Relaxed structures: Nb3Ag on amorphous HfSiO4

The learned potential PET-MAD made the oxide and the electrode by melting and quenching. DFT then relaxed the atoms toward forces of 0.1 eV/Å.

A periodic stack of oxide and electrode (Ag17Hf19Nb51O76Si19), relaxed in r2SCAN:
182
Lattice="10.5 0 0 0 10.5 0 0 0 27.26" pbc="T T T"
Si 10.002 1.366 0.337
O 6.273 1.976 0.272
O 1.836 8.872 0.338
O 7.152 7.131 0.427
Hf 9.182 8.024 0.748
O 4.96 8.88 0.76
O 10.11 6.339 1.076
O 5.576 4.671 1.221
O 3.493 6.302 1.34
Hf 5.625 0.574 1.413
O 3.051 3.589 1.416
Si 6.289 8.176 1.356
O 7.298 9.457 1.465
O 3.45 0.592 1.67
O 8.5 4.359 1.768
Si 4.003 4.849 1.758
O 10.098 1.217 1.941
Hf 1.478 10.14 1.893
O 10.045 9.212 2.08
Hf 6.881 3.283 2.151
Si 9.422 5.556 2.318
O 7.373 1.284 2.545
O 5.17 2.123 2.648
O 8.514 6.856 2.84
O 6.045 7.578 2.838
Hf 3.256 2.206 2.893
O 2.25 8.65 2.937
Hf 8.769 0.04 3.2
O 3.961 4.662 3.41
O 10.392 5.136 3.533
O 1.691 0.797 3.649
Si 7.371 7.532 3.815
O 6.763 4.141 3.887
O 7.87 8.999 4.175
Si 2.502 8.19 4.451
O 3.663 7.052 4.597
Si 3.727 5.448 4.827
O 9.402 0.803 4.875
O 3.595 1.744 4.869
O 7.064 6.543 5.04
Si 2.499 0.598 5.11
O 1.144 7.507 5.056
Si 6.578 4.992 5.219
Hf 0.549 5.664 5.301
O 2.979 9.541 5.251
O 2.366 4.889 5.483
O 5.031 5.07 5.714
O 10.009 3.533 6.297
O 1.542 0.877 6.399
O 7.44 4.322 6.39
Hf 10.132 1.524 6.533
O 9.543 5.978 6.555
Si 8.918 4.554 7.01
Ag 7.563 0.462 7.419
Ag 10.236 8.702 7.618
Ag 7.405 8.144 7.693
Ag 4.884 9.492 7.787
Ag 5.661 5.968 8.129
Ag 3.296 4.438 8.415
Ag 5.152 1.77 8.596
O 8.747 4.359 8.594
Nb 1.869 0.433 8.696
Ag 0.966 3.085 8.883
Ag 3.384 7.349 8.931
Ag 0.75 5.96 9.077
Nb 9.781 0.398 9.452
Nb 7.952 2.586 9.558
Nb 6.825 9.979 9.926
Nb 8.91 7.943 10.109
Nb 1.218 8.595 10.077
Nb 8.101 5.566 10.241
Nb 5.425 4.279 10.406
Nb 5.935 7.577 10.424
Nb 3.963 10.148 10.457
Nb 3.226 2.45 10.7
Nb 2.95 5.331 11.142
Nb 5.901 1.631 11.416
Nb 10.362 3.181 11.361
Nb 1.355 0.659 11.625
Nb 8.541 1.007 11.909
Nb 0.328 6.041 11.934
Nb 2.759 8.332 12.193
Nb 7.762 3.965 12.315
Nb 10.108 9.198 12.301
Nb 5.446 6.347 12.676
Nb 6.21 9.414 12.722
Nb 8.272 7.039 12.923
Nb 4.729 3.673 13.136
Nb 3.93 0.787 13.226
Nb 1.752 3.081 13.269
Nb 2.628 5.732 13.853
Nb 9.812 1.69 14.123
Nb 7.005 1.802 14.188
Nb 9.924 4.676 14.172
Nb 0.528 7.572 14.359
Nb 1.531 10.418 14.386
Nb 3.779 8.471 14.589
Nb 6.996 4.925 14.716
Nb 8.615 9.524 14.671
Nb 6.451 7.703 15.034
Nb 3.429 2.78 15.303
Nb 5.68 10.432 15.598
Nb 4.349 5.733 15.939
Nb 9.06 6.74 16.045
Nb 1.323 4.972 16.147
Nb 0.736 2.328 16.304
Nb 5.845 2.972 16.541
Nb 8.734 3.601 16.45
Nb 1.946 7.928 16.608
Nb 2.847 0.132 16.686
Nb 10.455 10.04 16.679
Nb 8.135 1.129 16.851
Nb 4.756 8.282 17.245
Nb 6.81 5.941 17.287
Nb 7.608 8.98 17.285
Ag 3.212 3.062 18.069
Ag 5.301 0.826 18.367
Ag 10.174 4.922 18.485
Ag 2.557 5.88 18.505
Ag 10.289 7.729 18.465
O 6.504 7.547 18.64
Ag 10.037 1.933 18.817
Ag 7.361 3.24 18.952
Si 6.674 7.685 20.255
O 6.991 9.246 20.465
O 4.617 0.14 20.837
O 7.904 6.828 20.9
O 5.282 7.157 20.859
O 2.433 5.649 21.013
O 5.576 3.946 21.135
O 9.973 8.532 21.25
Hf 4.385 5.517 21.357
O 10.277 5.965 21.493
O 6.937 1.561 21.736
Si 9.251 7.175 21.716
O 2.087 9.907 21.738
Si 3.395 0.34 21.857
Si 1.177 5.312 21.986
Hf 6.276 10.155 22.01
O 0.954 3.746 22.08
O 2.962 1.844 22.216
Si 6.427 3.087 22.198
O 0.043 1.236 22.351
O 7.923 3.604 22.559
Hf 0.305 9.726 22.574
Hf 8.743 1.79 22.986
O 6.528 8.498 23.145
O 4.326 5.628 23.249
O 4.314 10.306 23.239
Hf 1.502 2.435 23.427
O 8.987 7.38 23.38
O 1.499 5.877 23.49
O 5.606 2.775 23.557
O 0.979 8.518 24.062
Si 7.561 7.87 24.171
O 9.876 2.811 24.448
O 10.002 0 24.646
O 2.185 0.631 24.566
O 2.42 3.573 24.731
Si 3.715 0.01 24.753
O 7.638 1.195 24.776
Hf 3.413 5.224 24.909
O 7.169 6.528 24.944
Hf 0.393 6.71 24.953
O 7.844 9.018 25.336
Si 8.555 10.474 25.379
Hf 5.98 2.423 25.462
O 4.728 0.865 25.644
O 9.852 5.179 25.621
O 3.283 9.161 25.553
Si 9.287 3.681 25.705
O 4.995 4.154 25.801
Hf 1.2 9.675 25.779
O 7.63 3.833 25.87
O 2.109 6.524 25.96
O 4.713 6.602 26.095
O 10.2 8.19 26.313
Hf 6.375 5.553 26.427
O 8.873 0.32 26.955
O 9.769 2.847 27.035
O 0.929 0.689 27.185
Hf 3.401 7.674 27.191

A periodic stack of oxide and electrode (Ag17Hf19Nb51O76Si19), relaxed in r2SCAN:
182
Lattice="10.5 0 0 0 10.5 0 0 0 26.9565" pbc="T T T"
Hf 9.747 4.521 0.125
O 2.397 10.183 0.334
O 8.624 0.824 0.367
O 1.525 7.349 0.441
O 5.018 0.586 0.464
O 1.142 4.043 0.522
O 3.555 5.057 0.563
O 7.292 8.642 0.963
Hf 5.453 9.171 1.019
O 3.246 2.381 1.108
Si 2.592 3.923 1.175
Hf 0.966 9.185 1.182
Hf 8.415 7.164 1.523
Si 9.295 1.317 1.739
O 9.491 2.915 1.779
O 5.805 3.583 1.791
O 0.204 0.547 2.04
O 6.812 6.084 2.021
O 9.473 5.381 2.087
Hf 4.965 1.902 2.201
O 4.271 8.289 2.403
O 9.901 8.276 2.563
O 5.986 0.091 2.685
O 2.54 4.17 2.776
Si 6.297 4.774 2.8
O 8.368 0.993 3.022
O 2.086 9.625 3.092
Hf 9.431 4.077 3.577
Si 3.357 8.701 3.618
Si 7.248 0.006 3.692
O 7.479 4.076 3.652
O 5.11 5.213 3.85
O 7.786 8.97 3.836
Hf 0.98 0.575 4.066
O 4.806 2.173 4.132
Si 9.37 8.619 4.098
O 0.895 2.631 4.151
Si 1.834 4.014 4.196
O 0.647 5.087 4.419
O 2.668 7.512 4.508
O 4.182 9.6 4.688
O 10.048 9.958 4.697
O 9.547 7.365 5.046
O 6.981 0.611 5.148
O 3.032 4.186 5.279
Si 4.501 4.923 5.304
O 9.019 4.442 5.628
O 2.046 0.266 5.662
Hf 5.779 1.973 5.943
O 4.319 6.329 6.143
Si 2.942 7.194 6.086
Si 3.433 10.074 6.051
O 5.509 4.059 6.247
Hf 10.198 5.934 6.266
O 4.388 0.691 6.685
O 1.724 6.355 6.706
O 3.205 8.637 6.869
Nb 7.595 4.524 7.175
Ag 7.509 9.975 7.23
Ag 10.341 9.51 7.732
Nb 8.339 7.171 8.178
Nb 7.678 2.335 8.615
Nb 1.692 5.279 8.644
Nb 5.092 3.701 8.685
Nb 5.719 6.929 8.679
Nb 4.428 1.088 8.768
Nb 3.533 8.797 9.25
Nb 9.598 5.039 9.437
Nb 0.232 2.422 9.609
Nb 6.1 9.685 9.625
Nb 1.698 0.067 9.748
Nb 8.679 0.131 9.721
Nb 0.564 7.603 9.795
Nb 6.859 5.012 10.061
Nb 2.986 2.82 10.247
Nb 3.456 6.033 10.252
Nb 8.154 7.713 10.653
Nb 6.091 1.943 11.043
Nb 8.745 2.746 11.35
Nb 1.438 4.579 11.493
Nb 4.037 0.144 11.632
Nb 5.368 7.636 11.595
Nb 10.039 9.72 11.671
Nb 4.962 4.294 12.046
Nb 2.307 8.578 12.033
Nb 1.101 1.338 12.143
Nb 7.028 10.155 12.242
Nb 8.248 5.617 12.31
Nb 0.226 6.897 12.672
Nb 2.945 2.846 13.31
Nb 3.247 6.178 13.297
Nb 10.309 3.828 13.467
Nb 8 8.151 13.599
Nb 8.702 1.296 13.8
Nb 5.284 1.298 13.929
Nb 7.236 3.672 13.902
Nb 4.859 8.717 14.01
Nb 6.093 6.149 14.153
Ag 2.704 10.479 14.236
Nb 0 9.564 14.262
Nb 4.378 4.045 15.045
Ag 0.88 1.843 15.117
Nb 9.024 6.143 15.142
Nb 1.453 5.042 15.173
Nb 1.675 7.82 15.179
Nb 7.25 10.09 15.358
Nb 9.156 3.588 15.902
Nb 3.944 6.746 16.116
Nb 6.565 2.17 16.18
Nb 4.488 9.578 16.394
Ag 3.397 1.809 16.5
Nb 6.557 7.755 16.519
Nb 6.398 4.894 16.666
Ag 9.47 8.501 16.769
Ag 9.318 0.905 16.881
Ag 1.421 10.237 16.904
Ag 0.88 3.014 17.635
Ag 0.479 6.06 17.554
Ag 3.225 4.519 17.709
Ag 6.719 0.038 18.134
Ag 2.492 8.022 18.19
Ag 8.239 6.273 18.326
Ag 5.2 2.626 18.544
Ag 8.004 2.993 18.498
Ag 5.162 6.568 18.751
O 0.298 1.095 20.103
O 0.873 8.826 20.067
O 10.24 3.712 20.609
O 7.807 4.754 20.831
O 9.954 6.377 20.806
Si 0.345 10.152 20.823
O 4.806 2.902 20.921
Si 0.5 2.381 21.123
O 2.108 2.652 21.16
Si 9.349 4.942 21.248
O 9.39 9.547 21.392
Hf 5.996 4.38 21.578
Si 3.57 2.311 21.785
Hf 0.55 7.723 21.799
O 3.702 0.717 22.008
O 4.708 5.783 21.978
O 2.594 8.068 22.087
O 1.186 10.09 22.244
O 10.318 1.827 22.487
O 1.358 5.979 22.777
O 9.49 4.868 22.881
O 6.889 0.177 23.136
Hf 3.371 6.591 23.146
O 3.727 3.121 23.195
Hf 8.531 9.508 23.159
Hf 3.047 9.825 23.182
O 7.32 7.938 23.301
O 6.627 4.009 23.367
O 10.102 8.11 23.65
O 1.169 3.563 23.676
Si 0.41 4.947 23.654
O 4.61 8.213 23.694
Hf 0.617 1.739 24.297
Si 6.103 7.925 24.372
O 2.022 0.279 24.632
Si 6.199 0.286 24.585
O 9.332 0.323 24.623
O 4.583 0.444 24.64
Si 3.46 3.587 24.721
O 3.301 5.224 24.756
O 2.181 7.572 24.851
O 6.028 6.454 25.073
Hf 6.405 4.481 25.23
O 0.164 5.445 25.183
O 6.467 9.287 25.286
O 7.068 1.437 25.391
O 2.394 2.612 25.488
Hf 0.219 7.56 25.538
O 4.826 3.303 25.572
O 9.789 2.49 25.703
Si 8.649 1.29 25.776
Hf 3.376 0.994 26.287
O 7.904 4.161 26.383
Hf 3.162 6.695 26.471
O 10.272 9.141 26.615
O 4.491 8.04 26.682
O 9.263 6.591 26.796

A periodic stack of oxide and electrode (Ag17Hf19Nb51O76Si19), relaxed in r2SCAN:
182
Lattice="10.5 0 0 0 10.5 0 0 0 26.6226" pbc="T T T"
Hf 0.81 2.037 0.325
O 2.907 5.337 0.354
O 9.411 1.754 0.455
Hf 10.052 6.397 0.812
Si 1.802 9.034 0.826
O 7.737 9.729 0.918
O 4.966 7.124 1.206
O 0.947 7.716 1.155
Si 4.765 8.726 1.328
O 0.934 10.343 1.426
O 8.487 7.155 1.496
O 3.213 9.038 1.618
O 7.23 2.651 1.828
Hf 3.958 5.648 1.921
O 1.819 2.482 1.975
O 4.377 3.455 2.004
O 10.377 4.853 2.026
Si 5.955 3.362 2.522
O 5.677 9.206 2.566
O 6.099 4.994 2.735
Hf 7.817 8.662 2.653
Si 3.184 2.454 2.755
O 3.951 1.069 2.882
Si 0.253 10.29 2.998
O 9.672 9.12 3.118
O 10.005 1.187 3.298
O 2.793 6.264 3.348
Si 10.092 4.9 3.606
Hf 8.19 1.795 3.779
O 7.31 0.058 3.872
O 5.999 2.534 3.906
O 8.478 4.731 3.855
O 7.206 7.15 3.943
Si 7.065 5.582 4.044
O 1.499 10.023 3.987
Hf 5.209 0.145 4.084
O 2.971 3.247 4.155
O 0.218 6.295 4.166
O 0.318 3.692 4.424
Si 1.78 6.457 4.614
O 3.981 9.258 4.659
Si 2.444 9.366 5.134
Si 1.759 3.626 5.198
O 6.286 4.922 5.301
O 1.943 7.835 5.407
O 7.908 2.285 5.612
O 2.074 5.19 5.63
O 4.925 1.184 5.84
Hf 6.056 3.022 6.019
O 1.815 2.605 6.409
O 2.423 10.295 6.447
Hf 3.29 1.482 7.159
O 4.422 3.237 7.215
Ag 6.071 6.055 7.629
Ag 6.97 9.975 7.621
Ag 4.446 8.388 7.906
Ag 2.109 5.737 7.997
Ag 7.569 3.37 8.333
Ag 9.395 6.091 8.706
Ag 9.26 8.83 8.917
Ag 2.32 9.813 8.954
Nb 4.716 3.621 9.175
Ag 0.883 1.806 9.268
Nb 8.619 1.039 9.658
Nb 6.515 8.101 9.793
Nb 5.387 0.119 9.879
Nb 4.101 6.332 9.974
Ag 9.53 3.784 10.148
Nb 6.967 5.365 10.193
Nb 1.303 7.073 10.336
Nb 2.245 4.203 10.535
Nb 3.366 1.664 10.645
Nb 0.419 9.748 11.013
Nb 6.709 2.369 11.104
Nb 3.536 8.792 11.295
Nb 9.063 7.306 11.489
Nb 7.827 10.015 11.599
Nb 10.089 1.762 12.038
Nb 4.801 4.265 11.992
Nb 6.029 7.237 12.164
Nb 0.282 5.145 12.273
Nb 5.211 0.259 12.7
Nb 7.713 4.431 12.663
Nb 3.146 6.106 12.785
Nb 2.187 0.177 12.99
Nb 1.26 7.824 13.091
Nb 2.156 3.182 13.393
Nb 9.777 9.467 13.534
Nb 7.936 1.353 13.933
Ag 5.579 2.729 14.051
Nb 8.743 6.335 14.134
Nb 7.297 8.803 14.09
Nb 4.282 8.808 14.223
Nb 9.699 3.639 14.391
Nb 5.661 5.967 14.434
Nb 0.291 1.221 14.804
Nb 1.093 5.729 15.125
Nb 3.26 1.207 15.376
Nb 1.434 9.213 15.427
Nb 3.658 4.187 15.511
Ag 5.982 0.219 15.712
Nb 7.33 4.51 15.947
Nb 3.361 7.022 15.881
Nb 9.355 7.598 16.265
Nb 1.231 3.07 16.433
Nb 8.862 10 16.365
Nb 6.061 7.917 16.531
Nb 8.61 2.137 16.652
Nb 5.602 2.666 16.868
Nb 9.895 5.002 17.176
Nb 3.74 9.601 17.293
Nb 1.123 0.335 17.427
Nb 5.052 5.25 17.669
Nb 1.201 7.841 17.814
Nb 2.149 5.248 18.023
Ag 3.287 2.427 18.261
Ag 6.888 0.535 18.39
Ag 7.617 6.458 18.362
Nb 3.999 7.448 18.693
Ag 10.23 2.514 18.922
Ag 7.391 3.528 18.904
O 1.309 4.685 19.859
O 0.362 8.082 19.872
Si 0.718 6.374 19.993
O 9.648 5.895 20.313
O 3.285 0.039 20.526
O 8.636 9.411 20.542
O 6.005 9.526 20.463
O 0.645 10.389 20.847
O 4.008 7.934 20.915
O 1.741 2.26 21.031
Si 10.185 9.091 20.954
Si 4.447 9.51 21.036
Si 7.301 8.818 21.221
Si 1.984 0.7 21.27
O 6.802 4.265 21.361
O 7.301 7.204 21.51
O 1.464 6.455 21.569
Hf 8.397 5.315 21.704
O 9.455 3.364 21.794
Hf 1.297 4.122 21.777
O 3.289 4.677 21.833
O 7.758 1.262 22.349
Hf 5.077 3.939 22.323
O 10.059 8.389 22.414
O 5.267 2.042 22.47
Hf 3.477 6.721 22.551
O 4.605 9.949 22.584
Si 8.956 2.183 22.798
O 7.057 9.216 22.805
O 2.184 0.536 22.942
O 10.32 5.29 22.992
O 5.271 5.879 23.015
O 10.222 1.233 23.114
O 2.227 8.345 23.18
Hf 6.19 0.579 23.348
Hf 0.609 7.142 23.522
O 1.567 3.079 23.633
O 7.915 5.79 23.722
Hf 6.569 7.363 23.686
Si 1.147 1.511 23.797
O 2.271 5.916 24.049
O 4.595 7.948 24.104
O 8.548 2.879 24.281
Hf 3.371 9.525 24.337
O 4.254 3.643 24.373
O 4.429 0.851 24.732
Hf 9.335 4.749 24.812
O 7.127 0.462 25.264
O 1.143 0.99 25.293
Hf 2.449 4.375 25.315
O 7.202 8.257 25.325
Si 4.397 2.339 25.41
O 10.212 6.559 25.354
O 0.549 3.878 25.931
O 2.193 9.118 25.889
O 3.008 2.568 26.218
O 5.749 2.602 26.221
Si 6.908 9.596 26.189
Hf 7.759 2.483 26.358
O 8.295 4.43 26.42
O 5.277 9.473 26.582

A periodic stack of oxide and electrode (Ag17Hf19Nb51O76Si19), relaxed in r2SCAN:
182
Lattice="10.5 0 0 0 10.5 0 0 0 26.8591" pbc="T T T"
Hf 4.013 2.148 0.057
O 8.474 2.154 0.072
O 3.108 0.062 0.222
Si 10.072 2.133 0.282
O 9.016 6.775 0.291
O 0.017 0.565 0.41
O 5.842 2.397 0.675
O 1.157 5.246 0.802
O 7.557 4.453 0.916
Si 7.348 2.878 0.979
Hf 0.213 7.006 1.111
O 6.524 7.735 1.054
O 9.377 8.974 1.445
O 2.849 2.447 1.595
O 1.32 9.084 1.605
Si 2.861 9.755 1.636
O 10.464 2.852 1.704
Si 10.489 10.109 1.723
O 3.946 8.608 1.842
O 3.392 5.498 1.872
Hf 7.733 6.147 1.9
Hf 1.838 3.938 2.18
O 7.739 2.235 2.491
O 6.415 10.304 2.586
O 9.627 6.166 2.696
O 2.826 0.228 2.912
O 10.344 0.443 3.061
Hf 5.421 8.565 3.19
Si 6.803 1.149 3.344
O 6.843 5.124 3.387
Si 3.276 5.9 3.493
O 7.398 7.727 3.49
O 1.664 6.391 3.614
Hf 9.765 2.272 3.754
O 0.706 3.8 3.842
O 4.444 6.886 3.913
O 3.117 4.355 4.04
O 5.633 1.915 4.085
Si 3.174 0.026 4.5
O 8.046 0.868 4.458
O 8.891 4.054 4.596
Hf 10.455 5.708 4.569
O 4.551 9.675 4.562
Si 7.416 4.758 4.829
Si 8.14 7.729 4.935
O 9.793 7.86 5.037
O 3.278 1.499 5.197
O 1.956 9.676 5.158
O 0.301 1.958 5.449
O 7.999 6.194 5.52
Hf 1.981 3.209 5.562
O 7.438 8.986 5.689
O 6.463 3.925 5.802
Si 7.8 0.078 5.912
Hf 5.233 2.369 5.993
O 0.835 4.955 6.172
Hf 0.401 9.344 6.227
O 9.289 0.061 6.55
O 6.582 0.866 6.578
O 3.701 3.549 6.63
Nb 0.083 1.665 7.652
Nb 0.552 4.487 8.153
Ag 3.54 8.183 8.375
Nb 2.884 3.241 8.48
Ag 0.763 7.861 8.522
Ag 7.755 5.214 8.552
Nb 1.961 0.311 8.655
Ag 6.858 0.261 8.924
Ag 8.46 8.231 8.991
Ag 5.944 3.141 9.148
Nb 8.776 2.406 9.531
Nb 4.177 1.079 9.638
Nb 5.158 5.922 9.736
Nb 2.514 5.741 9.825
Nb 10.257 0.027 10.05
Nb 0.932 2.796 10.451
Ag 9.464 5.018 10.555
Nb 5.034 8.96 10.653
Nb 2.216 8.409 11.02
Nb 7.247 7.089 11.33
Nb 10.251 7.738 11.265
Nb 3.785 3.542 11.418
Nb 7.942 9.955 11.414
Nb 5.914 1.306 11.555
Nb 6.507 4.528 11.63
Ag 2.441 0.742 11.705
Nb 9.079 2.405 12.122
Nb 1.437 5.401 12.156
Nb 4.212 6.6 12.271
Nb 10.4 10.474 12.808
Nb 1.513 2.937 13.346
Nb 9.287 5.272 13.323
Nb 5.775 8.821 13.261
Nb 3.236 9.318 13.496
Nb 8.522 8.147 13.577
Ag 4.219 1.585 13.73
Nb 6.751 3.068 13.772
Nb 0.938 7.908 13.819
Nb 4.101 4.489 14.006
Nb 7.486 0.428 14.1
Nb 6.58 6.074 14.114
Nb 1.725 0.574 14.907
Nb 9.799 2.607 14.856
Nb 1.565 5.461 15.001
Ag 4.072 7.282 15.163
Nb 9.588 9.837 15.49
Nb 9.544 6.54 15.664
Nb 4.766 10.261 15.797
Nb 7.515 4.463 16.03
Nb 6.952 8.091 15.996
Ag 4.96 2.746 16.191
Nb 2.02 3.196 16.331
Nb 1.97 8.805 16.385
Nb 7.7 1.919 16.486
Ag 5.087 5.599 16.973
Nb 10.088 4.163 17.23
Nb 10.458 0.884 17.431
Nb 2.715 0.826 17.681
Ag 2.035 6.108 17.734
Nb 10.139 8.292 17.691
Nb 7.511 10.066 17.663
Nb 4.801 8.662 17.771
Ag 7.768 6.415 18.105
Nb 5.371 0.877 18.266
Ag 3.7 3.688 18.478
Nb 0.981 2.805 19.03
Ag 8.446 2.768 19.014
Ag 2.312 8.809 19.175
Si 9.696 10.205 19.704
O 9.924 8.434 19.855
O 7.99 10.062 19.976
O 6.064 1.251 20.363
O 4.315 3.212 20.636
O 1.368 3.322 21.045
Si 6.814 10.415 21.038
O 10.304 0.273 21.104
O 5.635 9.282 21.071
O 0.07 6.119 21.157
Si 0.114 7.725 21.183
Si 5.649 2.587 21.268
O 1.539 8.463 21.402
O 6.941 3.521 21.504
Hf 2.959 2.591 22.142
O 2.496 0.703 22.309
O 2.863 5.003 22.43
O 4.344 7.283 22.378
O 7.273 0.33 22.514
Hf 0.749 4.774 22.464
O 9.779 8.364 22.455
Si 5.45 8.466 22.479
Hf 0.889 10.114 22.592
O 5.035 2.08 22.704
O 6.904 7.888 22.785
Si 3.976 5.905 23.163
O 9.919 3.479 23.335
Hf 7.091 4.222 23.37
O 5.311 5.1 23.541
O 8.422 5.598 23.646
O 4.974 9.56 23.619
O 1.811 3.087 23.75
Hf 8.526 7.511 23.802
O 0.682 6.38 23.864
O 0.202 0.908 23.979
Hf 6.334 0.911 24.212
Si 0.351 2.484 24.239
O 1.984 8.859 24.249
O 7.079 2.685 24.535
O 3.187 6.444 24.568
Si 1.713 7.285 24.667
Hf 3.641 9.758 25.141
O 4.447 1.094 25.174
O 9.459 8.633 25.206
O 7.033 7.563 25.467
O 7.141 10.356 25.69
O 0.287 2.773 25.853
O 4.585 8.4 26.095
O 3.348 3.827 26.164
O 1.635 7.249 26.3
Si 5.771 7.366 26.47
O 5.122 5.928 26.599
Hf 8.181 8.931 26.577
Hf 3.157 5.655 26.694

A periodic stack of oxide and electrode (Ag17Hf19Nb51O76Si19), relaxed in r2SCAN:
182
Lattice="10.5 0 0 0 10.5 0 0 0 27.4173" pbc="T T T"
O 9.945 7.627 0.001
Hf 8.175 6.083 0.089
O 9.858 2.711 0.443
O 6.745 4.773 0.406
O 1.199 9.858 0.429
O 4.102 8.374 0.521
Si 5.55 3.829 0.881
O 4.068 4.621 0.963
O 9.196 10.445 1.401
O 7.208 7.341 1.568
Hf 0.628 6.393 1.677
Hf 7.534 9.275 1.797
O 9.246 5.79 1.929
O 2.774 6.509 1.858
O 1.42 4.422 2.035
Si 1.477 9.817 2.032
O 5.708 9.876 2.03
Hf 9.719 1.79 2.129
Si 4.371 8.942 2.062
Si 2.943 4.91 2.185
O 5.816 3.365 2.389
O 3.022 9.741 2.447
O 0.655 8.463 2.518
O 0.95 0.726 2.731
O 7.862 1.817 2.779
O 4.662 7.769 3.126
Si 6.971 2.979 3.47
Hf 7.631 6.429 3.513
O 8.494 8.512 3.497
O 3.613 4.547 3.589
O 7.909 4.316 3.76
O 0.703 6.316 3.804
O 10.239 2.646 3.914
Hf 10.286 8.046 4.43
Hf 10.155 4.62 4.519
Hf 1.306 1.496 4.754
O 6.221 2.408 4.776
O 9.064 6.423 4.87
O 6.309 6.617 4.918
O 1.097 9.758 4.853
O 3.185 1.609 5.13
O 1.539 3.912 5.134
Si 2.981 4.678 5.1
Hf 4.545 7.445 5.08
O 4.005 9.337 5.277
O 2.989 6.262 5.45
Hf 4.83 2.192 6.122
O 4.056 4.003 6.086
Si 0.93 9.805 6.508
O 0.615 0.912 6.569
O 10.384 8.54 6.58
Si 3.93 9.53 6.874
Ag 9.02 4.648 7.109
O 4.672 0.421 7.246
Ag 7.683 2.218 7.258
O 4.677 8.174 7.383
O 2.329 9.539 7.355
Ag 1.226 5.764 7.642
Ag 8.118 10.011 8
Ag 4.135 4.816 8.262
Ag 1.071 2.931 8.55
Nb 7.245 6.546 8.5
Nb 9.638 7.574 8.668
Nb 5.703 0.91 9.078
Nb 6.869 3.913 9.39
Nb 5.13 8.03 9.554
Nb 9.776 4.968 9.7
Ag 8.861 1.943 9.758
Nb 2.159 8.18 9.816
Nb 2.37 0.513 9.994
Ag 10.228 10.104 10.111
Nb 3.803 2.634 10.241
Nb 1.997 5.277 10.29
Nb 7.441 9.485 10.602
Nb 5.044 5.378 10.732
Nb 7.842 6.514 10.968
Nb 4.423 9.909 11.202
Nb 0.129 7.57 11.271
Nb 1.05 2.457 11.361
Nb 6.109 2.247 11.502
Ag 8.393 3.867 11.888
Nb 3.204 6.972 12.121
Nb 0.538 4.923 12.44
Nb 9.141 1.177 12.466
Nb 5.934 7.78 12.491
Nb 1.296 10.176 12.623
Nb 3.44 4.025 12.75
Nb 3.631 1.262 12.992
Nb 8.865 9.122 13.093
Nb 6.166 5.088 13.277
Ag 6.361 10.405 13.367
Nb 8.934 6.417 13.645
Nb 1.244 7.626 13.95
Nb 6.573 2.477 14.114
Nb 1.421 2.393 14.232
Nb 4.001 9.029 14.211
Nb 9.259 3.733 14.484
Nb 4.233 6.41 15.033
Nb 1.57 5.02 15.1
Nb 6.829 7.679 15.076
Nb 9.749 1.111 15.214
Nb 4.322 3.717 15.543
Nb 2.038 10.305 15.505
Nb 9.839 8.858 15.559
Nb 7.097 5.094 15.942
Nb 7.431 10.359 16.044
Nb 4.558 1.047 16.062
Nb 9.822 6.311 16.323
Nb 7.18 2.474 16.583
Nb 2.17 7.701 16.57
Nb 10.322 3.516 16.869
Nb 4.961 8.858 16.864
Nb 1.965 2.117 16.994
Ag 2.615 4.918 17.684
Nb 5.348 6.443 17.704
Nb 7.776 7.789 17.741
Nb 0.381 9.424 17.818
Ag 9.171 1.21 18.179
Ag 4.762 3.075 18.201
Ag 8.271 4.846 18.396
Ag 3.105 10.237 18.367
Ag 6.137 0.436 18.546
Ag 0.592 6.498 18.726
O 8.229 8.025 19.808
O 4.977 6.224 20.009
O 10.3 9.736 20.203
Hf 6.897 6.552 20.462
O 7.797 4.834 20.81
Si 9.236 8.721 20.876
O 1.533 1.845 21.059
O 3.223 3.901 21.246
Hf 10.303 1.018 21.283
Hf 3.582 5.783 21.346
O 4.184 1.429 21.389
O 9.163 2.584 21.528
O 1.827 6.604 21.569
Si 2.918 2.377 21.651
Si 8.858 4.135 21.826
O 10.252 4.963 21.791
O 9.906 7.572 21.769
O 8.356 9.721 21.86
O 6.948 7.574 22.16
Si 0.385 6.38 22.263
O 5.772 9.85 22.688
Si 7.158 9.037 22.791
O 4.659 6.064 22.969
O 0.197 0.278 23.076
Hf 5.043 1.061 23.153
O 6.662 2.092 23.157
O 2.946 2.282 23.343
O 8.167 4.289 23.298
O 0.501 6.391 23.864
Si 7.113 3.34 24.086
O 3.024 4.684 24.262
O 7.65 9.07 24.344
O 5.697 4.084 24.409
Si 4.569 5.256 24.374
Si 2.388 3.235 24.584
Si 0.616 10.386 24.57
O 0.798 3.271 24.686
O 2.212 10.348 24.803
O 4.728 0.988 25.164
O 0.043 8.918 25.168
O 7.923 2.852 25.396
O 5.37 8.906 25.636
O 10.279 0.803 25.701
Hf 0.537 6.923 25.725
Si 6.944 8.618 25.748
O 4.632 5.984 25.799
O 2.453 7.817 25.934
O 3.019 2.781 26.002
Hf 9.769 3.174 25.968
O 7.337 7.091 26.046
Hf 3.569 9.585 26.112
O 9.579 5.189 26.272
Si 4.21 1.796 26.488
O 7.72 9.432 27.006
Hf 9.866 9.733 27.005
O 1.516 5.875 27.174
Hf 3.421 6.578 27.226
O 5.353 2.627 27.253
O 3.654 0.595 27.392
